Relaxed structures from a DFT study of Zr at the coincidence interface of Cu(111) with β-Si3N4(0001)

They can include metastable forms and reference structures, such as a clean host or a free molecule. Learned potentials proposed many of the starting structures, and made any amorphous part.

A periodic cell (Cu59N32Si24Zr), relaxed in r2SCAN with the first 23 atoms held:
116
Lattice="7.5849 0 0 -3.7924 6.5687 0 0 0 25.8632" pbc="T T T"
N 2.398 0.211 22.353
N 6.218 1.977 22.353
Si 0.215 2.674 22.405
N 0.006 4.386 22.438
N 2.779 4.402 22.353
Si -1.581 5.061 22.405
Si 1.384 5.423 22.405
Si 2.376 1.151 23.797
Si 5.415 1.488 23.797
N 1.024 2.183 23.835
N 3.799 2.197 23.798
Si 3.604 3.951 23.797
N -2.411 4.607 23.835
N 1.406 6.37 23.835
Cu 0.073 2.855 25.473
Cu -1.353 5.094 25.473
Cu 1.299 5.21 25.473
Cu 3.699 0.677 25.832
Cu 5.165 2.87 25.832
Cu 2.532 3.043 25.832
Cu 1.276 0.68 25.851
Cu 6.373 0.77 25.851
Cu 3.747 5.14 25.851
Cu 0.01 4.359 1.66
Cu 1.273 2.184 1.934
Cu -2.509 4.356 1.937
Cu -1.262 6.496 1.948
Cu 1.265 6.538 1.928
Cu -1.211 2.188 1.951
Cu 3.8 2.167 1.969
Cu 2.5 4.387 1.956
Cu 3.801 6.55 1.992
Cu -1.24 3.616 3.946
Cu 0.013 5.772 3.942
Cu 0.015 1.424 3.993
Cu 2.532 1.408 3.992
Cu 5.074 1.418 3.986
Cu 1.256 3.614 3.953
Cu 3.794 3.613 3.992
Cu -2.521 5.79 4.003
Cu 2.529 5.796 3.996
Cu 1.261 0.666 6.043
Cu 3.802 0.656 6.018
Cu 6.337 0.66 6.026
Cu 0.01 2.848 6.018
Cu 2.523 2.861 6.042
Cu 5.067 2.861 6.027
Cu -1.253 5.036 6.005
Cu 1.277 5.041 6.026
Cu 3.792 5.048 6.049
Cu 0.031 4.263 8.014
Cu -1.277 6.48 8.044
Cu 1.268 2.09 8.107
Cu 3.791 2.102 8.079
Cu 6.318 2.079 8.063
Cu 2.54 4.3 8.137
Cu 5.05 4.311 8.069
Cu 1.3 6.499 8.059
Cu 3.795 6.475 8.131
Cu 0.033 5.667 9.936
Cu -1.214 3.564 9.99
Cu 2.536 1.312 10.154
Cu -0.049 1.386 10.17
Cu 5.02 1.379 10.18
Cu 1.309 3.505 10.186
Cu 3.818 3.535 10.192
Cu -2.483 5.74 10.193
Cu 2.513 5.719 10.248
Cu 3.842 0.087 12.024
Cu 5.468 3.059 12.117
Cu 6.188 0.575 12.223
Cu 1.052 0.745 12.167
Cu 3.978 5.025 12.202
Zr 2.925 2.486 12.67
N -0.025 4.437 13.548
N 2.459 0.298 13.625
N 6.276 2.03 13.642
Si 0.286 2.692 13.614
Si -1.665 5.103 13.593
Si 1.382 5.5 13.626
N 2.698 4.362 13.706
N 3.798 2.249 14.906
Si 2.413 1.152 15.147
Si 5.429 1.544 15.052
Si 3.598 3.999 15.133
N -2.423 4.703 15.135
N 1.413 6.402 15.137
N 1.037 2.187 15.152
N 6.192 2.009 16.548
N 0.013 4.406 16.536
N 2.435 0.242 16.591
Si 0.203 2.693 16.574
N 2.789 4.422 16.586
Si -1.565 5.091 16.579
Si 1.389 5.446 16.574
Si 2.415 1.192 18.037
Si 5.383 1.532 18.008
N 1.003 2.189 18.025
N 3.798 2.222 17.974
Si 3.605 3.937 18.029
N -2.402 4.641 18.023
N 1.417 6.381 18.025
N 2.398 0.236 19.47
N 6.206 1.983 19.461
Si 0.203 2.685 19.484
N 0.01 4.399 19.47
N 2.794 4.416 19.47
Si -1.573 5.083 19.484
Si 1.392 5.432 19.481
Si 2.41 1.177 20.925
Si 5.382 1.515 20.917
N 1.011 2.19 20.924
N 3.798 2.204 20.922
Si 3.605 3.92 20.92
N -2.401 4.622 20.922
N 1.41 6.365 20.927

A periodic cell (Cu60N32Si24Zr), relaxed in r2SCAN with the first 23 atoms held:
117
Lattice="7.5849 0 0 -3.7924 6.5687 0 0 0 25.8632" pbc="T T T"
N 2.398 0.211 22.353
N 6.218 1.977 22.353
Si 0.215 2.674 22.405
N 0.006 4.386 22.438
N 2.779 4.402 22.353
Si -1.581 5.061 22.405
Si 1.384 5.423 22.405
Si 2.376 1.151 23.797
Si 5.415 1.488 23.797
N 1.024 2.183 23.835
N 3.799 2.197 23.798
Si 3.604 3.951 23.797
N -2.411 4.607 23.835
N 1.406 6.37 23.835
Cu 0.073 2.855 25.473
Cu -1.353 5.094 25.473
Cu 1.299 5.21 25.473
Cu 3.699 0.677 25.832
Cu 5.165 2.87 25.832
Cu 2.532 3.043 25.832
Cu 1.276 0.68 25.851
Cu 6.373 0.77 25.851
Cu 3.747 5.14 25.851
Cu 0.007 4.386 1.655
Cu -1.21 2.217 1.949
Cu 1.266 2.209 1.929
Cu -2.508 4.383 1.929
Cu 2.492 4.418 1.947
Cu -1.264 6.523 1.948
Cu 1.26 6.565 1.93
Cu 0.006 0.007 1.99
Cu 3.798 2.197 1.956
Cu -1.243 3.675 3.944
Cu 1.242 3.669 3.94
Cu 0.004 5.823 3.944
Cu 0.008 1.477 3.997
Cu 2.528 1.458 3.969
Cu 5.069 1.472 3.969
Cu 3.787 3.667 3.967
Cu -2.523 5.84 3.997
Cu 2.52 5.849 3.996
Cu 1.268 0.742 6.024
Cu 3.803 0.728 5.994
Cu 6.318 0.743 6.024
Cu 0 2.939 6.029
Cu 2.513 2.928 5.992
Cu 5.062 2.946 5.992
Cu -1.257 5.117 6.029
Cu 1.256 5.115 6.029
Cu 3.791 5.116 6.022
Cu 3.789 2.201 8.011
Cu -0.004 0.013 8.052
Cu 2.545 0.027 8.057
Cu 5.069 0.011 8.067
Cu 1.251 2.191 8.067
Cu 6.294 2.213 8.056
Cu -2.539 4.406 8.066
Cu -0.005 4.392 8.096
Cu 2.525 4.366 8.057
Cu -0.11 1.486 10.088
Cu 2.54 1.518 10.097
Cu 5.004 1.466 10.102
Cu 1.23 3.627 10.118
Cu 3.817 3.626 10.098
Cu -1.289 3.705 10.116
Cu 0.038 5.847 10.115
Cu 2.562 5.755 10.089
Cu -2.473 5.937 10.086
Cu 6.085 0.483 12.05
Cu 1.157 1.076 12.046
Cu 4.137 5.045 12.048
Cu 3.649 0.663 12.176
Cu 5.2 2.847 12.177
Cu 2.532 3.094 12.175
Si 0.327 2.683 13.535
N 0.004 4.39 13.521
Si -1.636 4.963 13.533
Si 1.32 5.523 13.534
N 2.343 0.135 13.743
N 6.311 1.974 13.744
N 2.735 4.491 13.743
Zr 0.004 0.011 14.161
N 3.796 2.2 15.033
Si 2.477 1.134 15.118
Si 5.379 1.589 15.119
N 1.006 2.082 15.132
Si 3.534 3.876 15.118
N -2.494 4.675 15.131
N 1.5 6.409 15.132
N 0.005 4.388 16.486
N 2.42 0.217 16.585
N 6.202 1.997 16.586
Si 0.21 2.674 16.572
N 2.769 4.383 16.585
Si -1.583 5.068 16.571
Si 1.386 5.423 16.572
Si 2.413 1.169 18.036
Si 5.38 1.514 18.037
N 1.009 2.181 18.019
N 3.797 2.198 17.995
Si 3.599 3.911 18.036
N -2.408 4.621 18.018
N 1.413 6.361 18.019
N 2.39 0.223 19.47
N 6.212 1.965 19.471
Si 0.205 2.674 19.485
N 0.005 4.387 19.451
N 2.792 4.404 19.471
Si -1.579 5.071 19.484
Si 1.389 5.417 19.485
Si 2.41 1.171 20.928
Si 5.381 1.508 20.928
N 1.013 2.189 20.921
N 3.798 2.197 20.919
Si 3.604 3.913 20.927
N -2.402 4.613 20.921
N 1.405 6.358 20.921

A periodic cell (Cu59N32Si24Zr), relaxed in r2SCAN with the first 23 atoms held:
116
Lattice="7.5849 0 0 -3.7924 6.5687 0 0 0 25.8632" pbc="T T T"
N 2.398 0.211 22.353
N 6.218 1.977 22.353
Si 0.215 2.674 22.405
N 0.006 4.386 22.438
N 2.779 4.402 22.353
Si -1.581 5.061 22.405
Si 1.384 5.423 22.405
Si 2.376 1.151 23.797
Si 5.415 1.488 23.797
N 1.024 2.183 23.835
N 3.799 2.197 23.798
Si 3.604 3.951 23.797
N -2.411 4.607 23.835
N 1.406 6.37 23.835
Cu 0.073 2.855 25.473
Cu -1.353 5.094 25.473
Cu 1.299 5.21 25.473
Cu 3.699 0.677 25.832
Cu 5.165 2.87 25.832
Cu 2.532 3.043 25.832
Cu 1.276 0.68 25.851
Cu 6.373 0.77 25.851
Cu 3.747 5.14 25.851
Cu 0.064 4.337 1.655
Cu -1.149 2.175 1.931
Cu 1.328 2.159 1.94
Cu -2.455 4.338 1.923
Cu -1.215 6.465 1.927
Cu 1.314 6.508 1.914
Cu 3.854 2.146 1.954
Cu 2.556 4.362 1.966
Cu -3.741 6.533 1.988
Cu 5.179 1.378 3.944
Cu -1.139 3.577 3.932
Cu 0.106 5.719 3.916
Cu 0.107 1.386 3.995
Cu 2.631 1.354 3.952
Cu 1.35 3.568 3.962
Cu 3.896 3.57 3.967
Cu -2.425 5.746 3.981
Cu 2.619 5.756 3.996
Cu 3.961 0.594 5.948
Cu 1.412 0.604 6.006
Cu 6.462 0.613 6.019
Cu 0.145 2.796 6.045
Cu 2.67 2.779 5.981
Cu 5.218 2.803 5.989
Cu -1.11 4.971 5.999
Cu 1.398 4.973 6.03
Cu 3.933 4.98 6.014
Cu 4 2.005 7.995
Cu -2.353 4.225 8.044
Cu 2.705 4.175 8.034
Cu -3.63 6.419 8.021
Cu -1.012 6.432 7.971
Cu -1.094 2.029 8.099
Cu 1.462 2.003 8.063
Cu 0.169 4.204 8.106
Cu 1.468 6.393 8.06
Cu -2.211 5.836 9.906
Cu 4.013 3.351 10.041
Cu 0.19 1.274 10.135
Cu 2.831 1.288 10.113
Cu 1.432 3.388 10.112
Cu 2.814 5.532 10.089
Cu 0.272 5.603 10.13
Cu 5.312 1.15 10.18
Cu -1.108 3.477 10.158
Cu 4.766 4.762 11.758
Cu 2.676 3.628 12.126
Cu 3.907 0.393 12.209
Cu 1.583 1.41 12.18
Cu 5.194 2.505 12.17
Zr 6.83 0.092 12.541
N -0.161 4.343 13.628
Si -1.732 5.109 13.644
N 2.411 0.251 13.658
N 6.264 1.837 13.711
Si 0.227 2.656 13.65
N 2.624 4.751 13.744
Si 1.06 5.519 13.807
N 3.739 2.329 14.971
Si 2.398 1.226 15.092
Si 5.3 1.583 15.135
Si 3.489 4.05 15.088
N -2.503 4.7 15.145
N 1.004 2.247 15.157
N 1.181 6.462 15.261
N 2.349 0.285 16.563
N 6.158 2.011 16.577
Si 0.157 2.716 16.588
N -0.064 4.426 16.577
N 2.721 4.473 16.588
Si -1.64 5.135 16.576
Si 1.305 5.467 16.648
Si 2.373 1.208 18.018
Si 5.341 1.556 18.037
N 0.971 2.219 18.032
N 3.757 2.243 17.993
Si 3.554 3.958 18.016
N -2.454 4.667 18.028
N 1.364 6.407 18.083
N 2.367 0.249 19.461
N 6.184 2 19.478
Si 0.18 2.701 19.492
N -0.021 4.413 19.492
N 2.763 4.425 19.48
Si -1.605 5.097 19.478
Si 1.362 5.44 19.511
Si 2.397 1.18 20.917
Si 5.367 1.523 20.925
N 1 2.196 20.926
N 3.785 2.208 20.933
Si 3.594 3.924 20.913
N -2.416 4.63 20.928
N 1.395 6.375 20.95

A periodic cell (Cu59N32Si24Zr), relaxed in r2SCAN with the first 23 atoms held:
116
Lattice="7.5849 0 0 -3.7924 6.5687 0 0 0 25.8632" pbc="T T T"
N 2.398 0.211 22.353
N 6.218 1.977 22.353
Si 0.215 2.674 22.405
N 0.006 4.386 22.438
N 2.779 4.402 22.353
Si -1.581 5.061 22.405
Si 1.384 5.423 22.405
Si 2.376 1.151 23.797
Si 5.415 1.488 23.797
N 1.024 2.183 23.835
N 3.799 2.197 23.798
Si 3.604 3.951 23.797
N -2.411 4.607 23.835
N 1.406 6.37 23.835
Cu 0.073 2.855 25.473
Cu -1.353 5.094 25.473
Cu 1.299 5.21 25.473
Cu 3.699 0.677 25.832
Cu 5.165 2.87 25.832
Cu 2.532 3.043 25.832
Cu 1.276 0.68 25.851
Cu 6.373 0.77 25.851
Cu 3.747 5.14 25.851
Cu -0.015 4.412 1.666
Cu 5.031 0.025 1.946
Cu 1.243 2.236 1.941
Cu -2.528 4.406 1.946
Cu -0.013 0.029 2.001
Cu -1.236 2.24 1.964
Cu 3.776 2.224 1.974
Cu 2.471 4.441 1.955
Cu -1.284 6.556 1.969
Cu -0.035 1.527 4.014
Cu 2.484 1.517 4.006
Cu 5.024 1.522 4.001
Cu -1.283 3.72 3.975
Cu 1.204 3.718 3.969
Cu 3.743 3.716 4.002
Cu -2.565 5.891 4.023
Cu -0.035 5.878 3.978
Cu 2.478 5.901 4.013
Cu 3.734 0.808 6.044
Cu 4.997 3.009 6.04
Cu 1.194 0.828 6.063
Cu 6.262 0.815 6.051
Cu -0.054 3.005 6.072
Cu 2.451 3.009 6.074
Cu -1.32 5.189 6.054
Cu 1.203 5.186 6.067
Cu 3.717 5.195 6.06
Cu 2.42 0.128 8.075
Cu 5.001 0.116 8.089
Cu 7.501 0.11 8.111
Cu 3.713 2.297 8.104
Cu 6.234 2.281 8.102
Cu -0.06 4.472 8.115
Cu 4.947 4.5 8.078
Cu 1.179 2.317 8.204
Cu 2.431 4.471 8.196
Cu -1.397 3.797 10.036
Cu -0.106 5.99 10.006
Cu -0.129 1.595 10.21
Cu 2.478 1.621 10.2
Cu 4.959 1.564 10.2
Cu 3.702 3.737 10.21
Cu 2.452 5.935 10.187
Cu -2.598 5.992 10.189
Zr 0.98 3.861 11.191
Cu 3.804 0.489 12.175
Cu 6.241 0.594 12.233
Cu 1.244 0.998 12.211
Cu 5.388 3.043 12.161
Cu 3.989 5.137 12.214
Cu 2.954 2.795 12.507
N 0.086 4.337 13.381
N 2.453 0.115 13.643
Si 0.3 2.57 13.649
Si -1.619 4.974 13.576
Si 1.431 5.507 13.645
N 6.259 1.993 13.669
N 2.777 4.428 13.686
N 3.799 2.184 14.957
Si 2.439 1.101 15.07
Si 5.402 1.521 15.082
N 1.056 2.143 15.145
Si 3.621 3.911 15.095
N -2.358 4.555 15.119
N 1.404 6.37 15.144
N 0.038 4.361 16.507
N 2.424 0.2 16.556
N 6.214 1.958 16.557
Si 0.219 2.645 16.568
N 2.826 4.394 16.559
Si -1.547 5.048 16.559
Si 1.416 5.398 16.571
Si 2.426 1.151 18.006
Si 5.394 1.497 18.009
N 1.02 2.161 18.021
N 3.81 2.184 17.981
Si 3.623 3.902 18.013
N -2.38 4.602 18.015
N 1.426 6.344 18.018
N 2.403 0.215 19.462
N 6.218 1.956 19.46
Si 0.214 2.661 19.476
N 0.019 4.375 19.467
N 2.808 4.394 19.459
Si -1.565 5.061 19.476
Si 1.403 5.406 19.477
Si 2.414 1.165 20.912
Si 5.387 1.502 20.912
N 1.015 2.18 20.927
N 3.803 2.192 20.926
Si 3.61 3.909 20.916
N -2.396 4.611 20.924
N 1.415 6.352 20.923

A periodic cell (Cu59N32Si24Zr), relaxed in r2SCAN with the first 23 atoms held:
116
Lattice="7.5849 0 0 -3.7924 6.5687 0 0 0 25.8632" pbc="T T T"
N 2.398 0.211 22.353
N 6.218 1.977 22.353
Si 0.215 2.674 22.405
N 0.006 4.386 22.438
N 2.779 4.402 22.353
Si -1.581 5.061 22.405
Si 1.384 5.423 22.405
Si 2.376 1.151 23.797
Si 5.415 1.488 23.797
N 1.024 2.183 23.835
N 3.799 2.197 23.798
Si 3.604 3.951 23.797
N -2.411 4.607 23.835
N 1.406 6.37 23.835
Cu 0.073 2.855 25.473
Cu -1.353 5.094 25.473
Cu 1.299 5.21 25.473
Cu 3.699 0.677 25.832
Cu 5.165 2.87 25.832
Cu 2.532 3.043 25.832
Cu 1.276 0.68 25.851
Cu 6.373 0.77 25.851
Cu 3.747 5.14 25.851
Cu -0.024 4.377 1.664
Cu 1.227 2.208 1.925
Cu 5.041 4.37 1.945
Cu -1.293 6.512 1.944
Cu 1.232 6.557 1.937
Cu -1.251 2.205 1.964
Cu 3.769 2.189 1.968
Cu 2.463 4.41 1.951
Cu 3.772 6.567 1.996
Cu 2.459 1.445 3.956
Cu -0.057 1.464 4.002
Cu 5.005 1.454 3.997
Cu -1.309 3.655 3.971
Cu 1.181 3.655 3.952
Cu 3.727 3.651 3.997
Cu -2.58 5.822 4.007
Cu -0.057 5.809 3.957
Cu 2.464 5.836 4.004
Cu 1.167 0.722 6.02
Cu 3.691 0.721 6
Cu 6.236 0.724 6.05
Cu 2.43 2.896 6.004
Cu 1.173 5.097 6.036
Cu 3.709 5.101 6.048
Cu -0.092 2.914 6.053
Cu 4.978 2.917 6.051
Cu -1.349 5.093 6.053
Cu 4.92 0.015 8.047
Cu 2.381 0.013 8.065
Cu 1.148 2.149 8.078
Cu 3.678 2.177 8.075
Cu 6.211 2.166 8.137
Cu 2.427 4.325 8.061
Cu -0.106 4.363 8.101
Cu 4.934 4.379 8.123
Cu 3.676 6.557 8.117
Cu 1.067 3.522 10.123
Cu -0.267 5.828 10.057
Cu -0.128 1.454 10.247
Cu 2.419 1.477 10.189
Cu 4.904 1.516 10.199
Cu 3.72 3.602 10.213
Cu -1.384 3.658 10.155
Cu -2.651 5.848 10.215
Zr 2.253 5.768 10.366
Cu 3.789 0.576 12.19
Cu 2.358 3.046 12.213
Cu 1.17 0.877 12.262
Cu 5.169 2.99 12.279
Cu 4.004 5.098 12.321
Cu 6.255 0.718 12.358
N 0.053 4.435 13.527
N 2.447 0.185 13.648
Si 1.428 5.522 13.63
N 6.271 2.138 13.727
Si 0.317 2.71 13.659
N 2.737 4.378 13.677
Si -1.586 5.031 13.651
N 3.826 2.205 15.017
Si 2.446 1.161 15.084
Si 5.426 1.56 15.112
N 1.063 2.197 15.149
Si 3.607 3.917 15.097
N -2.397 4.623 15.146
N 1.452 6.405 15.136
N 0.03 4.404 16.535
N 2.424 0.238 16.562
N 6.231 1.991 16.586
Si 0.229 2.688 16.58
N 2.811 4.405 16.565
Si -1.557 5.088 16.577
Si 1.418 5.432 16.567
Si 2.431 1.177 18.014
Si 5.4 1.521 18.022
N 1.03 2.192 18.032
N 3.817 2.207 18.005
Si 3.616 3.921 18.014
N -2.391 4.631 18.026
N 1.431 6.369 18.025
N 2.405 0.23 19.466
N 6.223 1.971 19.475
Si 0.218 2.679 19.483
N 0.016 4.392 19.48
N 2.803 4.408 19.465
Si -1.567 5.077 19.481
Si 1.4 5.422 19.476
Si 2.416 1.173 20.914
Si 5.386 1.508 20.914
N 1.018 2.189 20.933
N 3.804 2.2 20.937
Si 3.609 3.916 20.913
N -2.398 4.62 20.928
N 1.413 6.359 20.93

A periodic cell (Cu59N32Si24Zr), relaxed in r2SCAN with the first 23 atoms held:
116
Lattice="7.5849 0 0 -3.7924 6.5687 0 0 0 25.8632" pbc="T T T"
N 2.398 0.211 22.353
N 6.218 1.977 22.353
Si 0.215 2.674 22.405
N 0.006 4.386 22.438
N 2.779 4.402 22.353
Si -1.581 5.061 22.405
Si 1.384 5.423 22.405
Si 2.376 1.151 23.797
Si 5.415 1.488 23.797
N 1.024 2.183 23.835
N 3.799 2.197 23.798
Si 3.604 3.951 23.797
N -2.411 4.607 23.835
N 1.406 6.37 23.835
Cu 0.073 2.855 25.473
Cu -1.353 5.094 25.473
Cu 1.299 5.21 25.473
Cu 3.699 0.677 25.832
Cu 5.165 2.87 25.832
Cu 2.532 3.043 25.832
Cu 1.276 0.68 25.851
Cu 6.373 0.77 25.851
Cu 3.747 5.14 25.851
Cu -0.004 4.385 1.658
Cu -1.227 2.208 1.949
Cu 1.253 2.21 1.932
Cu -2.529 4.383 1.93
Cu 1.248 6.564 1.94
Cu 7.579 0.005 2
Cu 3.785 2.194 1.967
Cu 2.481 4.416 1.956
Cu -1.276 6.523 1.951
Cu -1.269 3.672 3.915
Cu -0.021 1.474 4.005
Cu 2.501 1.457 3.982
Cu 5.046 1.467 3.993
Cu 1.222 3.67 3.955
Cu 3.763 3.668 3.989
Cu -2.551 5.838 4.005
Cu -0.015 5.823 3.96
Cu 2.496 5.85 4.021
Cu 1.215 0.735 6.031
Cu 3.765 0.722 6.014
Cu -0.063 2.948 6.001
Cu 2.48 2.938 6.014
Cu 5.041 2.946 5.999
Cu -1.299 5.094 6.004
Cu 6.287 0.737 6.079
Cu 1.23 5.115 6.072
Cu 3.753 5.124 6.074
Cu 1.15 2.223 8.003
Cu 3.785 2.217 7.999
Cu -1.332 6.522 8.016
Cu 5.007 0.015 8.139
Cu 6.262 2.194 8.124
Cu -0.062 4.389 8.094
Cu 5.002 4.388 8.102
Cu 7.537 0.011 8.174
Cu 2.494 4.381 8.151
Zr 2.456 1.512 10.134
Cu -0.127 1.49 10.249
Cu 5.033 1.458 10.221
Cu -1.311 3.676 10.156
Cu 1.153 3.727 10.15
Cu 3.8 3.699 10.222
Cu -0.04 5.811 10.161
Cu -2.573 5.805 10.252
Cu 2.461 5.819 10.276
Cu 3.788 0.648 12.31
Cu 6.222 0.613 12.278
Cu 1.15 0.86 12.325
Cu 5.114 2.965 12.262
Cu 2.381 3.067 12.265
Cu 3.936 5.119 12.287
N 0.018 4.414 13.519
Si -1.631 5.001 13.632
N 2.421 0.153 13.681
N 6.266 2.058 13.667
Si 0.294 2.699 13.653
N 2.722 4.417 13.71
Si 1.388 5.508 13.653
N 3.811 2.202 15.002
Si 2.431 1.155 15.097
Si 5.413 1.546 15.093
N 1.048 2.195 15.143
Si 3.588 3.92 15.107
N -2.406 4.596 15.146
N 1.413 6.4 15.152
N 0.018 4.397 16.539
N 2.405 0.231 16.567
N 6.219 1.984 16.57
Si 0.216 2.683 16.578
N 2.799 4.403 16.576
Si -1.568 5.078 16.574
Si 1.404 5.427 16.577
Si 2.421 1.173 18.017
Si 5.392 1.519 18.015
N 1.019 2.187 18.029
N 3.807 2.203 18
Si 3.609 3.918 18.02
N -2.397 4.624 18.027
N 1.422 6.367 18.03
N 2.398 0.227 19.467
N 6.216 1.971 19.469
Si 0.211 2.677 19.482
N 0.012 4.391 19.48
N 2.798 4.406 19.469
Si -1.572 5.074 19.481
Si 1.396 5.421 19.481
Si 2.413 1.172 20.915
Si 5.384 1.509 20.913
N 1.015 2.187 20.931
N 3.801 2.199 20.934
Si 3.607 3.915 20.915
N -2.4 4.617 20.928
N 1.412 6.36 20.931

A slab (Cu60N32Si24Zr), relaxed in r2SCAN with the first 23 atoms held:
117
Lattice="7.5849 0 0 -3.7924 6.5687 0 0 0 37.65" pbc="T T F"
N 2.398 0.211 15.464
N 6.218 1.977 15.464
Si 0.215 2.674 15.516
N 0.006 4.386 15.549
N 2.779 4.402 15.464
Si -1.581 5.061 15.516
Si 1.384 5.423 15.516
Si 2.376 1.151 16.909
Si 5.415 1.488 16.909
N 1.024 2.183 16.947
N 3.798 2.197 16.91
Si 3.604 3.951 16.909
N -2.411 4.607 16.947
N 1.406 6.37 16.947
Cu 0.073 2.856 18.585
Cu -1.353 5.094 18.585
Cu 1.298 5.21 18.585
Cu 3.698 0.677 18.944
Cu 5.165 2.87 18.944
Cu 2.532 3.043 18.944
Cu 1.276 0.68 18.962
Cu 6.373 0.77 18.962
Cu 3.747 5.14 18.962
Zr 3.666 6.369 5.912
N -0.054 4.439 6.523
Si -1.749 5.086 6.614
Si 1.306 5.574 6.665
N 1.852 0.244 6.812
N 6.54 1.673 6.814
N 2.861 4.767 6.867
Si 0.038 2.887 7.129
N 3.798 2.201 7.969
Si 2.369 1.196 8.137
Si 5.386 1.48 8.139
Si 3.625 3.927 8.162
N -2.311 4.462 8.21
N 1.196 6.384 8.249
N 1.138 2.427 8.31
N 2.323 0.257 9.624
N 6.233 1.923 9.637
N 2.828 4.448 9.642
Si -1.587 5.088 9.644
N -0.004 4.402 9.686
Si 1.387 5.425 9.659
Si 0.202 2.703 9.756
Si 2.414 1.169 11.099
Si 5.384 1.506 11.099
N 3.8 2.205 11.059
Si 3.607 3.93 11.098
N -2.397 4.626 11.116
N 1.406 6.358 11.127
N 1.019 2.192 11.166
N 2.399 0.228 12.559
N 6.206 1.967 12.563
Si 0.201 2.676 12.609
N 0.007 4.388 12.597
N 2.798 4.404 12.562
Si -1.576 5.074 12.576
Si 1.393 5.417 12.582
Si 2.412 1.167 14.017
Si 5.381 1.507 14.018
N 1.011 2.18 14.045
N 3.798 2.199 14.034
Si 3.605 3.917 14.016
N -2.402 4.622 14.032
N 1.412 6.357 14.036
Cu 0.005 4.387 20.654
Cu -1.215 2.215 20.94
Cu 1.266 2.21 20.926
Cu -2.511 4.383 20.926
Cu 2.494 4.416 20.94
Cu -1.267 6.528 20.94
Cu 1.258 6.567 20.927
Cu 0.004 0.008 20.981
Cu 3.797 2.197 20.958
Cu 0.002 1.477 23.006
Cu 2.522 1.46 22.987
Cu 5.067 1.471 22.989
Cu -1.251 3.67 22.96
Cu 1.245 3.669 22.956
Cu 3.783 3.669 22.988
Cu -2.527 5.843 23.007
Cu -0.002 5.832 22.959
Cu 2.52 5.85 23.005
Cu 3.791 0.737 25.037
Cu -0.003 2.937 25.05
Cu 2.516 2.93 25.035
Cu 5.053 2.938 25.036
Cu 1.253 5.12 25.049
Cu 1.254 0.742 25.061
Cu 6.319 0.737 25.062
Cu -1.266 5.116 25.051
Cu 3.79 5.125 25.061
Cu 2.519 0.012 27.103
Cu 5.047 0.011 27.11
Cu 7.574 0.013 27.141
Cu -1.272 2.205 27.1
Cu 1.253 2.206 27.111
Cu 3.782 2.202 27.096
Cu -2.535 4.395 27.112
Cu -0.01 4.392 27.124
Cu 2.517 4.394 27.1
Cu 2.497 1.465 29.137
Cu 5.06 1.466 29.137
Cu 3.777 3.685 29.137
Cu -0.016 1.512 29.185
Cu -1.263 3.674 29.186
Cu 1.234 3.676 29.188
Cu -2.512 5.839 29.184
Cu -0.015 5.836 29.186
Cu 2.483 5.834 29.186
Cu 1.248 0.745 31.134
Cu 6.308 0.742 31.135
Cu 3.779 0.787 31.123
Cu 2.553 2.912 31.123
Cu 5.005 2.912 31.122
Cu 3.781 5.127 31.135
